Relaxed structures from a DFT study of a Si dangling bond (backed by three C) near the interface of SiO2 on the polar faces of 4H-SiC

They can include metastable forms and reference structures, such as a clean host or a free molecule. Learned potentials proposed many of the starting structures, and made any amorphous part.

A reaction's end (C91H9O63Si120, net moment 1 μB), relaxed in r2SCAN:
283
Lattice="11.0972 0 0 -0.4268 11.089 0 -0.8096 0.6209 25.9901" pbc="T T T"
C 4.062 4.637 0.495
C 4.933 1.636 0.636
C 3.172 7.627 0.616
C 7.962 1.043 0.724
C 1.887 2.384 0.747
C 0.973 5.303 0.716
C 6.159 6.865 0.689
C 8.277 9.029 0.69
C 2.319 10.562 0.746
C 10.852 0.114 0.751
C 10.015 3.054 0.773
C 7.034 3.892 0.766
C 9.185 6.069 0.803
C 0.185 8.291 0.79
C 5.305 9.818 0.771
Si 3.627 2.9 1.223
Si 2.755 5.855 1.159
Si 6.597 2.177 1.336
Si 5.739 5.132 1.283
Si 7.855 7.323 1.34
Si 4.879 8.087 1.321
Si 1.897 8.82 1.331
Si 7.035 10.323 1.258
Si 1.46 0.663 1.367
Si 0.607 3.581 1.371
Si 8.739 4.319 1.378
Si -0.224 6.587 1.423
Si 9.984 9.501 1.365
Si 4.035 11.045 1.35
Si 9.634 1.367 1.482
C 2.752 5.845 3.115
C 1.47 0.67 3.248
C 6.596 2.153 3.224
C 3.621 2.9 3.152
C 5.73 5.114 3.184
C 7.877 7.321 3.223
C 4.879 8.074 3.206
C 1.906 8.807 3.22
C 10.001 9.523 3.247
C 7.035 10.314 3.18
C 4.036 11.038 3.23
C 9.603 1.39 3.318
C 0.62 3.611 3.251
C 8.737 4.358 3.251
C -0.22 6.574 3.277
Si 6.172 0.431 3.85
Si 3.186 1.181 3.846
Si 5.311 3.389 3.832
Si 2.342 4.128 3.811
Si 7.44 5.596 3.844
Si 4.45 6.343 3.813
Si 1.498 7.074 3.841
Si 6.593 8.573 3.826
Si 0.212 1.898 3.909
Si 8.3 2.635 3.879
Si 10.447 4.846 3.881
Si 9.583 7.806 3.878
Si 3.608 9.309 3.854
Si 0.62 10.028 3.869
Si 8.727 10.753 3.887
C 6.171 0.42 5.744
C 5.314 3.383 5.734
C 2.344 4.128 5.724
C 7.443 5.598 5.737
C 4.455 6.346 5.719
C 1.495 7.076 5.738
C 6.591 8.568 5.727
C 3.185 1.175 5.75
C 0.202 1.9 5.785
C 8.299 2.634 5.761
C 10.444 4.852 5.761
C 9.586 7.81 5.761
C 3.609 9.306 5.75
C 0.623 10.032 5.765
C 8.726 10.758 5.769
Si 1.483 0.671 6.396
Si 9.58 1.398 6.379
Si 6.587 2.14 6.37
Si 3.614 2.896 6.378
Si 0.641 3.631 6.374
Si 8.729 4.364 6.366
Si 5.731 5.114 6.353
Si 2.764 5.847 6.374
Si -0.215 6.581 6.365
Si 7.866 7.33 6.356
Si 4.886 8.07 6.363
Si 1.909 8.801 6.382
Si 10.012 9.535 6.391
Si 7.017 10.281 6.388
Si 4.038 11.029 6.382
C 8.732 4.362 8.244
C 5.728 5.116 8.238
C -0.211 6.587 8.242
C 7.864 7.337 8.233
C 1.48 0.675 8.286
C 9.579 1.396 8.253
C 6.583 2.132 8.254
C 3.615 2.89 8.279
C 0.646 3.633 8.254
C 2.76 5.846 8.274
C 4.888 8.069 8.26
C 1.908 8.802 8.274
C 10.013 9.54 8.277
C 7.016 10.284 8.281
C 4.036 11.026 8.28
Si 10.041 3.112 8.848
Si 6.994 3.863 8.835
Si 9.164 6.119 8.825
Si 7.876 0.923 8.912
Si 4.884 1.657 8.935
Si 1.911 2.406 8.921
Si 4.035 4.614 8.914
Si 1.054 5.351 8.908
Si 6.166 6.836 8.885
Si 3.19 7.571 8.913
Si 0.199 8.306 8.899
Si 8.298 9.051 8.901
Si 5.31 9.789 8.918
Si 2.333 10.528 8.912
Si -0.663 11.271 8.905
C 10.052 3.101 10.711
C 6.986 3.854 10.687
C 9.163 6.125 10.676
C 7.879 0.928 10.824
C 1.909 2.415 10.829
C 4.039 4.615 10.823
C 1.052 5.349 10.82
C 6.167 6.835 10.784
C 3.193 7.573 10.82
C 0.194 8.301 10.791
C 8.297 9.051 10.797
C 5.311 9.789 10.823
C 2.328 10.53 10.802
C -0.667 11.28 10.799
C 4.881 1.656 10.865
Si 8.733 4.36 11.107
Si 1.473 0.681 11.411
Si 5.772 5.098 11.392
Si -0.257 6.567 11.401
Si 7.882 7.305 11.392
Si 1.897 8.805 11.421
Si 10.014 9.548 11.4
Si 7.021 10.285 11.442
Si 9.588 1.431 11.454
Si 6.607 2.169 11.452
Si 3.602 2.907 11.501
Si 0.605 3.627 11.458
Si 2.765 5.85 11.457
Si 4.902 8.065 11.464
Si 4.023 11.004 11.479
C 8.739 4.344 12.832
C 1.477 0.683 13.27
C 5.816 5.085 13.273
C -0.285 6.54 13.306
C 7.9 7.277 13.29
C 1.879 8.802 13.297
C 10.017 9.564 13.271
C 7.021 10.285 13.332
C 9.585 1.458 13.435
C 6.62 2.181 13.387
C 0.565 3.631 13.414
C 2.783 5.865 13.365
C 4.919 8.059 13.408
C 4.02 10.986 13.401
C 3.584 2.926 13.466
Si 7.636 5.444 13.806
Si 8.356 2.885 13.889
Si 10.196 4.799 13.86
Si 4.555 6.303 13.929
Si 1.421 7.079 13.905
Si 9.595 7.822 13.857
Si 0.618 10.051 13.892
Si 8.729 10.783 13.937
Si 6.169 0.433 13.969
Si 3.164 1.152 13.966
Si 0.226 1.879 13.998
Si 5.349 3.417 13.967
Si 2.247 4.201 14.048
Si 6.661 8.533 13.968
Si 3.558 9.223 14.034
C 8.719 4.413 15.157
H 1.258 7.156 15.352
O 9.531 7.956 15.489
O 0.672 10.218 15.54
O 6.053 0.436 15.586
O 2.959 1.033 15.599
O 5.516 3.627 15.6
O 4.795 6.166 15.559
O 6.982 8.573 15.603
O 8.731 10.528 15.571
O 0.431 1.666 15.661
O 1.991 4.488 15.665
O 3.332 8.952 15.653
Si 8.479 9.018 16.14
Si 1.533 0.552 16.228
H 8.699 4.454 16.243
Si 5.188 4.915 16.527
Si 6.216 0.754 17.148
H 10.393 1.755 17.093
Si 2.402 5.137 17.102
O 2.466 6.753 17.096
Si 3.095 8.253 17.113
O 7.439 1.795 17.313
O 3.88 4.562 17.411
O 4.876 1.456 17.748
O 6.273 5.286 17.662
O 8.738 8.968 17.709
H 0.024 7.394 17.755
O 4.559 8.182 17.778
O 1.226 11.511 17.829
O 6.082 10.416 17.874
O 10.006 1.532 17.951
O 2.116 9.119 18.072
O 1.501 4.593 18.33
Si 8.597 2.157 18.383
O 8.716 3.778 18.522
Si 5.578 9.077 18.642
O 8.921 6.481 18.7
Si 8.384 7.994 18.947
Si 1.481 10.332 18.942
Si 4.547 2.218 19.146
O 6.774 8.079 19.07
O 2.984 2.603 19.278
Si 5.873 5.042 19.257
O 5.479 3.487 19.413
Si 8.688 5.078 19.49
O 0.063 10.017 19.638
Si 1.878 3.709 19.652
H 4.822 5.939 19.725
O 8.149 1.452 19.772
O 4.832 9.559 19.977
O 7.215 5.228 20.147
O 0.519 3.007 20.19
O 2.493 10.681 20.18
O 4.962 1.169 20.296
O 9.055 8.586 20.278
O 9.792 4.878 20.646
Si 4.049 10.772 20.675
Si -1.003 9.698 20.811
O 2.433 4.654 20.878
Si 8.665 1.169 21.271
Si -0.523 3.611 21.291
O 9.254 10.992 21.301
O 9.516 2.481 21.72
O 1.053 6.706 21.746
O -0.223 9.039 22.07
O 7.349 0.932 22.207
Si 1.649 5.255 22.171
O 4.518 10.669 22.224
O 0.406 4.227 22.492
Si 0.197 7.647 22.75
Si 5.622 11.526 23.064
O 9.967 6.806 23.194
O 2.53 5.519 23.504
O 5.222 1.575 23.826
O 1.144 7.921 24.041
O 8.835 4.466 24.089
O 4.108 3.705 24.214
O 9.769 2.037 24.307
O 5.082 5.993 24.302
O 3.938 8.185 24.259
O 6.68 8.249 24.268
O 2.39 10.12 24.324
O 8.71 10.38 24.322
O 6.161 10.656 24.302
O 0.001 11.241 24.322
O 2.622 1.587 24.356
Si 9.593 5.884 24.461
Si 3.68 5.181 24.599
Si 4.075 2.209 24.742
Si 5.323 7.516 24.811
Si 2.444 8.565 24.757
Si 7.318 9.674 24.827
Si 1.501 11.322 24.893
Si 9.634 11.63 24.876
Si 8.801 3.127 25.035
O 7.448 2.145 25.315
O -0.091 5.669 25.275
O 8.551 6.769 25.344
H 0.996 3.017 25.642
H 6.256 4.5 25.661
H -0.645 8.865 25.685
H 4.462 10.449 25.669

A reaction's end (C91H9O63Si120, net moment 1 μB), relaxed in r2SCAN:
283
Lattice="11.0972 0 0 -0.4268 11.089 0 -0.8096 0.6209 25.9901" pbc="T T T"
C 4.064 4.633 0.5
C 4.935 1.632 0.644
C 3.174 7.624 0.622
C 7.965 1.039 0.731
C 0.976 5.299 0.722
C 6.161 6.861 0.695
C 8.279 9.025 0.694
C 10.854 0.11 0.756
C 1.89 2.38 0.754
C 10.018 3.049 0.778
C 7.037 3.888 0.772
C 9.187 6.065 0.81
C 0.187 8.287 0.797
C 5.308 9.814 0.778
C 2.321 10.558 0.753
Si 3.629 2.896 1.23
Si 2.758 5.851 1.165
Si 6.6 2.173 1.343
Si 5.742 5.128 1.289
Si 7.857 7.319 1.346
Si 4.881 8.083 1.328
Si 1.899 8.816 1.338
Si 7.037 10.319 1.266
Si 1.463 0.659 1.374
Si 0.609 3.577 1.378
Si 8.742 4.315 1.385
Si -0.221 6.583 1.43
Si 9.986 9.498 1.37
Si 4.037 11.04 1.358
Si 9.637 1.363 1.489
C 2.756 5.842 3.121
C 6.6 2.149 3.231
C 3.625 2.897 3.159
C 5.734 5.11 3.19
C 7.881 7.318 3.23
C 4.883 8.07 3.213
C 1.91 8.803 3.227
C 7.04 10.31 3.187
C 4.04 11.034 3.237
C 1.473 0.667 3.255
C 9.607 1.386 3.325
C 0.624 3.608 3.257
C 8.741 4.354 3.258
C -0.216 6.57 3.284
C 10.005 9.519 3.253
Si 5.315 3.385 3.838
Si 2.346 4.124 3.817
Si 4.454 6.339 3.82
Si 1.502 7.07 3.848
Si 6.597 8.569 3.833
Si 6.177 0.427 3.857
Si 3.19 1.177 3.852
Si 0.216 1.894 3.916
Si 8.304 2.631 3.886
Si 10.451 4.843 3.888
Si 7.444 5.593 3.851
Si 9.587 7.803 3.885
Si 3.612 9.305 3.862
Si 0.624 10.024 3.876
Si 8.732 10.749 3.894
C 5.32 3.38 5.74
C 2.35 4.125 5.731
C 7.449 5.595 5.744
C 4.461 6.342 5.726
C 1.5 7.072 5.745
C 6.597 8.564 5.735
C 6.177 0.416 5.751
C 3.19 1.172 5.756
C 0.207 1.897 5.792
C 8.304 2.631 5.768
C 10.45 4.849 5.768
C 9.592 7.806 5.768
C 3.614 9.302 5.757
C 0.628 10.029 5.772
C 8.732 10.754 5.777
Si 1.488 0.668 6.402
Si 9.586 1.395 6.386
Si 6.593 2.137 6.377
Si 3.619 2.892 6.384
Si 0.647 3.628 6.381
Si 8.735 4.361 6.373
Si 5.737 5.11 6.36
Si 2.769 5.843 6.381
Si -0.209 6.578 6.373
Si 7.872 7.327 6.364
Si 4.892 8.066 6.371
Si 1.914 8.797 6.389
Si 10.018 9.531 6.4
Si 7.023 10.277 6.395
Si 4.044 11.025 6.388
C 5.736 5.113 8.244
C 7.872 7.333 8.242
C 1.486 0.671 8.292
C 9.585 1.393 8.26
C 6.59 2.129 8.26
C 3.621 2.887 8.283
C 0.652 3.63 8.261
C 8.74 4.36 8.252
C 2.767 5.843 8.281
C -0.204 6.584 8.251
C 4.895 8.065 8.267
C 1.914 8.798 8.281
C 10.02 9.536 8.286
C 7.023 10.281 8.288
C 4.043 11.022 8.286
Si 7.002 3.86 8.842
Si 9.173 6.117 8.837
Si 7.882 0.92 8.919
Si 4.891 1.654 8.939
Si 1.918 2.402 8.926
Si 10.047 3.109 8.855
Si 4.044 4.609 8.918
Si 1.061 5.349 8.917
Si 6.173 6.833 8.893
Si 3.197 7.568 8.92
Si 0.206 8.302 8.91
Si 8.305 9.048 8.909
Si 5.317 9.786 8.923
Si 2.339 10.524 8.918
Si -0.656 11.267 8.913
C 10.059 3.097 10.717
C 6.996 3.852 10.695
C 9.175 6.123 10.689
C 7.886 0.926 10.831
C 1.916 2.411 10.833
C 4.05 4.61 10.823
C 1.061 5.346 10.83
C 6.177 6.833 10.792
C 3.202 7.57 10.827
C 0.202 8.297 10.805
C 8.305 9.048 10.806
C 5.318 9.788 10.827
C 2.335 10.526 10.807
C -0.66 11.276 10.806
C 4.89 1.654 10.868
Si 8.743 4.358 11.117
Si 1.48 0.677 11.417
Si 5.781 5.095 11.398
Si -0.241 6.565 11.423
Si 7.893 7.302 11.403
Si 1.905 8.799 11.432
Si 10.022 9.545 11.412
Si 7.028 10.283 11.448
Si 9.594 1.428 11.461
Si 6.613 2.169 11.459
Si 3.611 2.903 11.502
Si 0.612 3.623 11.462
Si 2.776 5.845 11.46
Si 4.911 8.065 11.468
Si 4.03 11.003 11.48
C 8.751 4.343 12.842
C 1.483 0.679 13.275
C 5.827 5.083 13.28
C -0.269 6.536 13.346
C 7.913 7.274 13.302
C 1.891 8.804 13.313
C 10.025 9.56 13.284
C 7.028 10.284 13.337
C 9.59 1.455 13.44
C 6.625 2.184 13.397
C 0.573 3.627 13.413
C 2.809 5.848 13.361
C 4.927 8.062 13.409
C 4.028 10.989 13.399
C 3.592 2.92 13.463
Si 7.646 5.441 13.816
Si 8.363 2.881 13.897
Si 10.205 4.79 13.875
Si 4.571 6.306 13.928
Si 1.459 7.067 13.917
Si 9.606 7.821 13.879
Si 0.626 10.049 13.904
Si 8.735 10.781 13.946
Si 6.174 0.434 13.969
Si 3.17 1.15 13.969
Si 0.232 1.877 14
Si 5.35 3.42 13.979
Si 2.258 4.189 14.041
Si 6.668 8.532 13.974
Si 3.572 9.233 14.036
C 8.726 4.403 15.168
O 9.537 7.959 15.511
O 6.046 0.437 15.583
O 2.96 1.036 15.601
O 5.48 3.645 15.616
O 4.816 6.198 15.558
O 6.983 8.572 15.61
O 0.674 10.222 15.551
O 8.731 10.528 15.581
O 0.43 1.669 15.662
O 1.995 4.454 15.658
O 3.352 9.003 15.66
Si 1.533 0.559 16.233
Si 8.477 9.019 16.153
H 8.703 4.442 16.254
Si 5.178 4.948 16.535
O 2.349 6.794 16.948
Si 6.189 0.737 17.148
H 10.379 1.756 17.093
Si 2.367 5.173 17.069
Si 3.044 8.264 17.084
O 7.417 1.77 17.328
O 3.858 4.664 17.424
O 4.851 1.448 17.741
O 6.269 5.29 17.672
O 8.723 8.968 17.724
O 1.641 0.437 17.835
O 4.487 8.135 17.799
O 9.989 1.528 17.948
O 6.022 10.383 17.855
O 2.075 9.13 18.052
O 1.483 4.625 18.31
Si 8.58 2.146 18.387
O 8.696 3.768 18.529
Si 5.524 9.046 18.633
O 8.884 6.478 18.698
H 0.372 7.26 18.787
Si 1.452 10.336 18.941
Si 8.348 7.989 18.951
Si 4.523 2.216 19.134
O 6.735 8.065 19.055
O 2.964 2.623 19.247
Si 5.86 5.037 19.263
O 5.461 3.48 19.397
Si 8.668 5.074 19.491
H 0.502 7.065 19.489
Si 1.862 3.732 19.627
O 0.029 10.031 19.633
H 4.812 5.932 19.743
O 8.14 1.437 19.777
O 4.798 9.547 19.973
O 0.506 3.026 20.166
O 7.199 5.212 20.16
O 2.466 10.67 20.183
O 4.925 1.167 20.289
O 9.014 8.589 20.284
O 9.779 4.884 20.644
Si 4.024 10.766 20.672
Si 10.07 9.691 20.81
O 2.421 4.665 20.862
Si 8.657 1.166 21.277
Si -0.531 3.614 21.279
O 9.24 10.985 21.319
O 9.514 2.479 21.713
O 1.057 6.703 21.766
O -0.234 9.024 22.058
O 7.339 0.938 22.211
Si 1.649 5.246 22.173
O 4.51 10.669 22.217
O 0.403 4.219 22.483
Si 0.193 7.646 22.759
Si 5.615 11.518 23.064
O 9.965 6.802 23.202
O 2.531 5.5 23.506
O 5.216 1.561 23.837
O 1.141 7.929 24.047
O 8.838 4.461 24.095
O 4.119 3.699 24.224
O 9.77 2.032 24.31
O 5.082 5.989 24.306
O 3.938 8.181 24.264
O 6.682 8.241 24.275
O 2.396 10.121 24.332
O 8.71 10.376 24.328
O 6.158 10.643 24.297
O 0.003 11.233 24.328
O 2.618 1.589 24.366
Si 9.594 5.878 24.469
Si 3.682 5.174 24.605
Si 4.075 2.204 24.752
Si 5.324 7.512 24.816
Si 2.446 8.565 24.764
Si 7.318 9.668 24.831
Si 1.502 11.32 24.901
Si 9.636 11.625 24.881
Si 8.803 3.121 25.04
O 7.451 2.139 25.321
O -0.088 5.666 25.281
O 8.552 6.764 25.352
H 0.999 3.013 25.649
H 6.259 4.496 25.667
H -0.641 8.861 25.692
H 4.466 10.447 25.675

A reaction's end (C91H9O63Si120, net moment 1 μB), relaxed in r2SCAN:
283
Lattice="11.0972 0 0 -0.4268 11.089 0 -0.8096 0.6209 25.9901" pbc="T T T"
C 4.062 4.638 0.492
C 4.933 1.637 0.633
C 3.172 7.629 0.613
C 10.851 0.115 0.747
C 7.962 1.045 0.721
C 1.887 2.386 0.744
C 0.973 5.305 0.712
C 6.159 6.866 0.686
C 8.277 9.031 0.686
C 2.318 10.564 0.743
C 10.014 3.055 0.769
C 7.034 3.893 0.762
C 9.184 6.07 0.799
C 0.184 8.293 0.787
C 5.304 9.819 0.768
Si 3.627 2.901 1.22
Si 2.755 5.857 1.156
Si 6.597 2.178 1.333
Si 5.739 5.133 1.28
Si 7.854 7.325 1.337
Si 4.878 8.089 1.318
Si 1.896 8.822 1.327
Si 7.034 10.325 1.255
Si 4.034 11.046 1.347
Si 1.46 0.665 1.363
Si 0.606 3.582 1.367
Si 8.739 4.321 1.375
Si -0.224 6.589 1.42
Si 9.984 9.503 1.361
Si 9.634 1.368 1.479
C 3.621 2.902 3.149
C 2.752 5.847 3.111
C 1.469 0.672 3.245
C 6.595 2.155 3.221
C 0.62 3.613 3.247
C 8.737 4.36 3.248
C 5.73 5.115 3.181
C 7.877 7.323 3.22
C 4.879 8.075 3.203
C 1.906 8.809 3.217
C 10.001 9.525 3.244
C 7.035 10.315 3.177
C 4.036 11.039 3.227
C 9.603 1.391 3.314
C -0.22 6.575 3.274
Si 6.172 0.432 3.847
Si 3.186 1.182 3.842
Si 5.311 3.39 3.828
Si 2.342 4.129 3.807
Si 7.439 5.598 3.841
Si 4.45 6.345 3.81
Si 1.498 7.076 3.837
Si 6.593 8.575 3.823
Si 0.211 1.899 3.906
Si 8.299 2.636 3.876
Si 10.446 4.848 3.877
Si 9.583 7.808 3.874
Si 3.607 9.31 3.851
Si 0.62 10.03 3.866
Si 8.727 10.754 3.884
C 6.171 0.421 5.741
C 3.185 1.177 5.747
C 5.314 3.385 5.731
C 2.344 4.13 5.721
C 7.443 5.6 5.733
C 4.455 6.347 5.716
C 1.494 7.078 5.734
C 6.591 8.569 5.724
C 3.609 9.308 5.747
C 0.202 1.901 5.781
C 8.298 2.636 5.757
C 10.444 4.854 5.757
C 9.586 7.811 5.758
C 0.623 10.034 5.761
C 8.725 10.759 5.766
Si 1.483 0.673 6.392
Si 9.58 1.4 6.376
Si 6.587 2.142 6.367
Si 3.614 2.897 6.375
Si 0.641 3.633 6.37
Si 8.729 4.365 6.362
Si 5.731 5.115 6.35
Si 2.764 5.848 6.371
Si -0.215 6.583 6.361
Si 7.866 7.332 6.353
Si 4.886 8.071 6.36
Si 1.909 8.802 6.378
Si 10.012 9.536 6.388
Si 7.016 10.282 6.384
Si 4.038 11.03 6.379
C 9.578 1.398 8.249
C 0.645 3.634 8.25
C 8.732 4.364 8.24
C 5.728 5.118 8.235
C -0.211 6.588 8.238
C 7.864 7.339 8.229
C 1.48 0.676 8.283
C 6.583 2.133 8.251
C 3.615 2.892 8.275
C 2.76 5.848 8.27
C 4.888 8.07 8.257
C 1.908 8.803 8.27
C 10.013 9.542 8.273
C 7.016 10.286 8.277
C 4.036 11.027 8.277
Si 10.04 3.113 8.845
Si 6.994 3.865 8.832
Si 9.164 6.121 8.822
Si 7.875 0.924 8.909
Si 4.884 1.658 8.931
Si 1.911 2.408 8.917
Si 4.035 4.615 8.91
Si 1.054 5.353 8.904
Si 6.166 6.838 8.882
Si 3.19 7.572 8.909
Si 0.199 8.307 8.895
Si 8.298 9.052 8.897
Si 5.31 9.79 8.914
Si 2.333 10.529 8.908
Si -0.663 11.273 8.902
C 10.052 3.103 10.707
C 6.986 3.856 10.684
C 9.163 6.126 10.672
C 7.879 0.929 10.82
C 1.909 2.416 10.825
C 4.039 4.617 10.819
C 1.052 5.35 10.815
C 6.167 6.837 10.781
C 3.193 7.575 10.817
C 0.194 8.303 10.787
C 8.297 9.052 10.793
C 5.31 9.791 10.82
C 2.328 10.531 10.798
C -0.667 11.281 10.794
C 4.881 1.658 10.862
Si 8.733 4.362 11.103
Si 1.473 0.682 11.407
Si 6.607 2.171 11.448
Si 5.772 5.1 11.389
Si -0.257 6.569 11.397
Si 7.882 7.307 11.388
Si 1.897 8.806 11.417
Si 10.014 9.55 11.396
Si 7.021 10.287 11.439
Si 9.588 1.433 11.45
Si 3.602 2.908 11.496
Si 0.605 3.629 11.454
Si 2.765 5.851 11.453
Si 4.902 8.067 11.461
Si 4.022 11.005 11.475
C 8.739 4.346 12.828
C 1.477 0.684 13.265
C 5.815 5.087 13.271
C -0.285 6.541 13.3
C 7.901 7.278 13.286
C 1.878 8.804 13.293
C 10.017 9.566 13.267
C 7.021 10.287 13.328
C 9.585 1.46 13.431
C 6.62 2.183 13.383
C 0.565 3.633 13.409
C 2.783 5.866 13.36
C 4.919 8.062 13.405
C 4.02 10.987 13.398
C 3.583 2.928 13.461
Si 7.636 5.445 13.802
Si 8.356 2.886 13.885
Si 10.196 4.8 13.855
Si 4.554 6.306 13.925
Si 1.421 7.08 13.899
Si 9.596 7.823 13.852
Si 0.618 10.053 13.888
Si 8.729 10.785 13.933
Si 6.168 0.434 13.964
Si 3.164 1.154 13.962
Si 0.226 1.881 13.993
Si 5.348 3.419 13.964
Si 2.247 4.202 14.043
Si 6.662 8.534 13.966
Si 3.557 9.223 14.032
C 8.719 4.414 15.153
H 1.26 7.156 15.346
O 9.538 7.956 15.485
O 0.672 10.222 15.536
O 6.052 0.438 15.581
O 2.96 1.036 15.595
O 5.51 3.63 15.597
O 4.79 6.169 15.556
O 6.987 8.573 15.601
O 8.734 10.53 15.567
O 0.431 1.67 15.656
O 1.993 4.487 15.661
O 3.328 8.949 15.65
Si 8.486 9.018 16.136
Si 1.533 0.555 16.224
H 8.699 4.455 16.239
Si 5.185 4.919 16.524
Si 6.215 0.753 17.143
H 10.395 1.757 17.089
Si 2.398 5.138 17.099
O 2.443 6.755 17.097
Si 3.081 8.252 17.11
O 7.44 1.792 17.309
O 3.878 4.573 17.412
O 4.877 1.458 17.744
O 6.274 5.287 17.655
O 8.752 8.969 17.704
O 1.652 0.429 17.825
O 4.544 8.18 17.781
O 10.007 1.532 17.947
O 6.077 10.412 17.864
O 2.097 9.121 18.061
O 1.497 4.582 18.324
Si 8.598 2.157 18.377
O 8.718 3.779 18.513
Si 5.575 9.072 18.634
O 8.933 6.485 18.688
Si 8.387 7.994 18.937
Si 1.477 10.337 18.936
O 6.776 8.074 19.048
Si 4.552 2.218 19.143
H 0.433 7.147 19.141
O 2.989 2.604 19.279
Si 5.878 5.043 19.251
O 5.485 3.487 19.409
Si 8.695 5.081 19.478
Si 1.878 3.706 19.65
O 0.058 10.034 19.638
H 4.827 5.939 19.724
O 8.15 1.454 19.767
O 4.842 9.557 19.975
O 7.223 5.233 20.136
O 0.521 3.002 20.19
O 2.498 10.677 20.169
O 4.966 1.167 20.291
O 9.047 8.592 20.272
O 9.799 4.879 20.635
Si 4.053 10.769 20.669
Si 10.09 9.701 20.807
O 2.43 4.656 20.873
Si 8.662 1.172 21.268
Si -0.522 3.61 21.286
O 9.249 10.993 21.302
O 9.513 2.484 21.716
O 1.056 6.707 21.751
O -0.225 9.038 22.063
O 7.346 0.936 22.202
Si 1.649 5.254 22.171
O 4.517 10.668 22.219
O 0.404 4.227 22.489
Si 0.195 7.649 22.749
Si 5.62 11.526 23.06
O 9.965 6.808 23.191
O 2.53 5.515 23.504
O 5.219 1.573 23.823
O 1.141 7.927 24.04
O 8.834 4.467 24.085
O 4.112 3.706 24.213
O 9.768 2.039 24.304
O 5.082 5.995 24.299
O 3.937 8.187 24.256
O 6.679 8.25 24.265
O 2.391 10.123 24.321
O 8.71 10.381 24.319
O 6.161 10.657 24.297
O 0.001 11.242 24.318
O 2.62 1.591 24.354
Si 9.591 5.885 24.458
Si 3.681 5.181 24.597
Si 4.074 2.21 24.74
Si 5.322 7.518 24.807
Si 2.443 8.568 24.755
Si 7.318 9.675 24.823
Si 1.5 11.325 24.89
Si 9.634 11.632 24.873
Si 8.8 3.128 25.031
O 7.447 2.146 25.311
O -0.092 5.67 25.271
O 8.55 6.771 25.341
H 0.996 3.018 25.639
H 6.256 4.502 25.658
H -0.645 8.866 25.682
H 4.462 10.451 25.665
